Relaxed surfaces of Pd8Ga2Te (P4/mmm)

Miller indices refer to the conventional cell with roughly a = 4.0 Å, c = 10.9 Å. A slab's termination, or an adsorbate's site, needn't be the most stable one. Unless it was free, the lattice is the bulk crystal's, which may come from another functional.

A (001) slab (4 Ga, 16 Pd and 2 Te atoms), relaxed in r2SCAN with the first 12 atoms held:
22
Lattice="3.9728 0 0 0 7.9457 0 0 0 25.3847" pbc="T T F"
Pd 1.986 1.986 10.812
Pd 1.986 5.959 10.812
Ga 0 0 10.854
Ga 0 3.973 10.854
Pd 1.986 0 12.692
Pd 0 1.986 12.692
Pd 1.986 3.973 12.692
Pd 0 5.959 12.692
Ga 0 0 14.531
Ga 0 3.973 14.531
Pd 1.986 1.986 14.573
Pd 1.986 5.959 14.573
Te 1.986 1.986 7.299
Pd 0 1.986 8.984
Pd 1.986 4.019 8.992
Pd 0 5.959 9.003
Pd 1.986 7.899 8.992
Pd 1.986 0.046 16.393
Pd 0 1.986 16.382
Pd 1.986 3.926 16.393
Pd 0 5.959 16.401
Te 1.986 5.959 18.086

A (001) slab (2 Ga, 8 Pd and 1 Te atoms), relaxed in r2SCAN with the first 4 atoms held:
11
Lattice="3.9728 0 0 0 3.9728 0 0 0 23.589" pbc="T T F"
Pd 1.986 1.986 10.812
Ga 0 0 10.854
Pd 1.986 0 12.692
Pd 0 1.986 12.692
Te 1.986 1.986 7.228
Pd 1.986 0 8.943
Pd 0 1.986 8.943
Pd 1.986 1.986 14.545
Ga 0 0 14.615
Pd 1.986 0 16.365
Pd 0 1.986 16.365

A (113) slab (10 Ga, 40 Pd and 5 Te atoms), relaxed in r2SCAN with the first 11 atoms held:
55
Lattice="5.6185 0 0 2.8092 13.9406 0 0 0 23.2976" pbc="T T F"
Pd 1.405 1.608 11.616
Pd 4.214 1.608 11.616
Pd 2.809 3.951 11.631
Pd 1.405 6.298 11.649
Pd 4.214 6.298 11.649
Ga 2.809 8.612 11.641
Te 2.809 13.269 11.649
Ga 5.618 3.985 11.656
Pd 5.618 8.645 11.667
Pd 4.214 10.989 11.682
Pd 7.023 10.989 11.682
Te 5.618 2.934 6.961
Pd 2.809 7.543 7.093
Pd 1.41 5.248 7.241
Pd 4.208 5.248 7.241
Pd 5.618 12.179 7.21
Pd 1.343 0.556 7.321
Pd 4.276 0.556 7.321
Ga 5.618 7.465 7.27
Pd 4.249 9.842 7.269
Pd 6.987 9.842 7.269
Ga 2.809 12.092 7.354
Pd 1.39 3.265 9.289
Pd 4.229 3.265 9.289
Te 2.809 1.078 9.402
Ga 2.809 5.599 9.423
Pd 4.204 7.943 9.395
Pd 7.033 7.943 9.395
Pd 5.618 5.585 9.507
Pd 2.809 10.324 9.486
Ga 5.618 10.284 9.463
Pd 4.234 12.7 9.477
Pd 7.003 12.7 9.477
Ga 2.809 2.312 13.834
Pd 5.618 2.272 13.811
Pd 2.809 7.012 13.791
Pd 4.234 13.837 13.821
Pd 7.003 13.837 13.821
Pd 1.395 4.654 13.903
Pd 4.224 4.654 13.903
Ga 5.618 6.998 13.874
Te 5.618 11.519 13.896
Pd 4.199 9.331 14.008
Pd 7.038 9.331 14.008
Ga 5.618 0.505 15.943
Pd 1.44 2.755 16.029
Pd 4.178 2.755 16.029
Ga 2.809 5.132 16.027
Pd 4.152 12.041 15.977
Pd 7.085 12.041 15.977
Pd 2.809 0.417 16.088
Pd 4.219 7.349 16.057
Pd 7.018 7.349 16.057
Pd 5.618 5.053 16.204
Te 2.809 9.663 16.337

A (101) slab (12 Ga, 48 Pd and 6 Te atoms), relaxed in r2SCAN with the first 24 atoms held:
66
Lattice="7.9457 0 0 0 11.794 0 0 0 25.502" pbc="T T F"
Pd 0 9.787 10.881
Pd 3.973 9.787 10.881
Pd 1.986 5.58 11.486
Pd 5.959 5.58 11.486
Pd 1.986 11.557 11.514
Pd 5.959 11.557 11.514
Pd 0 1.53 12.146
Pd 3.973 1.53 12.146
Ga 0 7.386 12.132
Ga 3.973 7.386 12.132
Te 1.986 3.22 12.751
Te 5.959 3.22 12.751
Pd 1.986 9.117 12.751
Pd 5.959 9.117 12.751
Pd 0 4.911 13.356
Pd 3.973 4.911 13.356
Ga 0 10.849 13.37
Ga 3.973 10.849 13.37
Pd 1.986 0.861 14.016
Pd 5.959 0.861 14.016
Pd 1.986 6.678 13.988
Pd 5.959 6.678 13.988
Pd 0 8.448 14.621
Pd 3.973 8.448 14.621
Pd 0 11.461 7.611
Pd 1.893 7.344 7.82
Pd 6.053 7.344 7.82
Pd 2.431 1.022 8.022
Pd 5.515 1.022 8.022
Pd 0 2.537 8.312
Ga 0 8.897 8.43
Ga 3.973 8.575 8.534
Pd 3.973 3.187 8.688
Te 1.837 4.662 8.702
Te 6.108 4.662 8.702
Pd 2.102 10.265 8.891
Pd 5.844 10.265 8.891
Pd 3.973 6.115 9.482
Pd 0 6.348 9.652
Ga 3.973 0.374 9.839
Ga 0 0.467 9.856
Pd 1.943 2.326 10.298
Pd 6.002 2.326 10.298
Pd 2.047 7.976 10.373
Pd 5.899 7.976 10.373
Pd 1.926 10.259 15.129
Pd 6.02 10.259 15.129
Pd 2.029 4.115 15.204
Pd 5.916 4.115 15.204
Ga 3.973 5.974 15.646
Ga 0 6.067 15.663
Pd 3.973 0.093 15.85
Pd 0 0.326 16.02
Pd 1.871 7.97 16.611
Pd 6.075 7.97 16.611
Te 2.135 1.779 16.8
Te 5.81 1.779 16.8
Pd 0 3.254 16.814
Ga 0 9.66 16.968
Ga 3.973 9.338 17.072
Pd 3.973 3.904 17.19
Pd 1.542 5.419 17.48
Pd 6.404 5.419 17.48
Pd 2.08 10.891 17.682
Pd 5.866 10.891 17.682
Pd 3.973 6.774 17.891

A (112) slab (20 Ga, 80 Pd and 10 Te atoms), relaxed in r2SCAN with the first 40 atoms held:
110
Lattice="11.2369 0 0 0 12.4452 0 0 0 26.8133" pbc="T T F"
Ga 0 5.732 11.323
Pd 2.809 5.694 11.304
Ga 5.618 5.732 11.323
Pd 8.428 5.694 11.304
Pd 1.405 3.386 11.711
Pd 4.214 3.386 11.711
Pd 7.023 3.386 11.711
Pd 9.832 3.386 11.711
Te 0 1.15 12.153
Te 5.618 1.15 12.153
Pd 1.405 11.358 12.596
Pd 4.214 11.358 12.596
Pd 7.023 11.358 12.596
Pd 9.832 11.358 12.596
Ga 0 9.013 12.983
Pd 2.809 9.05 13.002
Ga 5.618 9.013 12.983
Pd 8.428 9.05 13.002
Pd 1.405 6.738 13.407
Pd 4.214 6.738 13.407
Pd 7.023 6.738 13.407
Pd 9.832 6.738 13.407
Pd 0 4.426 13.811
Pd 5.618 4.426 13.811
Ga 2.809 4.463 13.83
Ga 8.428 4.463 13.83
Pd 1.405 2.118 14.217
Pd 4.214 2.118 14.217
Pd 7.023 2.118 14.217
Pd 9.832 2.118 14.217
Te 2.809 12.326 14.66
Te 8.428 12.326 14.66
Pd 1.405 10.09 15.103
Pd 4.214 10.09 15.103
Pd 7.023 10.09 15.103
Pd 9.832 10.09 15.103
Ga 2.809 7.744 15.49
Ga 8.428 7.744 15.49
Pd 0 7.782 15.509
Pd 5.618 7.782 15.509
Te 11.232 3.785 7.04
Pd 4.27 1.228 7.643
Pd 6.962 1.216 7.637
Pd 1.35 1.57 7.676
Pd 9.872 1.573 7.664
Pd 2.611 11.585 8.102
Pd 8.634 11.585 8.092
Ga 5.607 11.514 8.173
Ga 0 11.726 8.191
Pd 1.409 9.207 8.46
Pd 9.818 9.206 8.464
Pd 4.163 9.38 8.467
Pd 7.067 9.396 8.471
Pd 5.629 7.113 8.769
Pd 11.229 6.906 8.852
Ga 2.775 7.007 8.946
Ga 8.452 7.01 8.947
Pd 1.418 4.673 9.114
Pd 9.807 4.669 9.113
Pd 4.258 4.842 9.198
Pd 6.976 4.834 9.202
Te 2.953 2.576 9.473
Te 8.275 2.568 9.471
Pd 4.181 0.209 10.143
Pd 7.053 0.193 10.134
Pd 1.439 0.354 10.18
Pd 9.797 0.354 10.175
Pd 0 10.415 10.449
Ga 2.774 10.307 10.507
Pd 5.61 10.329 10.543
Ga 8.464 10.308 10.51
Pd 1.387 8.036 10.942
Pd 4.216 7.999 10.91
Pd 7.018 8.007 10.916
Pd 9.852 8.037 10.945
Pd 7.041 5.44 15.871
Pd 9.812 5.439 15.868
Pd 1.409 5.469 15.897
Pd 4.211 5.477 15.903
Pd 2.818 3.147 16.27
Ga 5.653 3.169 16.307
Ga 11.201 3.168 16.303
Pd 8.428 3.061 16.364
Pd 6.988 0.677 16.633
Pd 9.867 0.677 16.639
Pd 1.375 0.837 16.68
Pd 4.247 0.822 16.67
Te 0.153 10.908 17.342
Te 5.475 10.9 17.34
Pd 1.452 8.642 17.611
Pd 4.169 8.634 17.615
Pd 7.01 8.803 17.699
Pd 9.857 8.807 17.7
Ga 5.652 6.469 17.867
Ga 11.213 6.466 17.866
Pd 2.799 6.363 18.044
Pd 8.436 6.57 17.961
Pd 1.361 4.081 18.342
Pd 4.265 4.096 18.347
Pd 9.847 4.27 18.349
Pd 7.019 4.269 18.353
Ga 8.428 1.75 18.622
Ga 2.821 1.962 18.64
Pd 5.817 1.891 18.711
Pd 11.03 1.891 18.721
Pd 7.078 11.906 19.137
Pd 9.793 11.903 19.149
Pd 4.157 12.248 19.17
Pd 1.466 12.26 19.177
Te 8.433 9.691 19.773
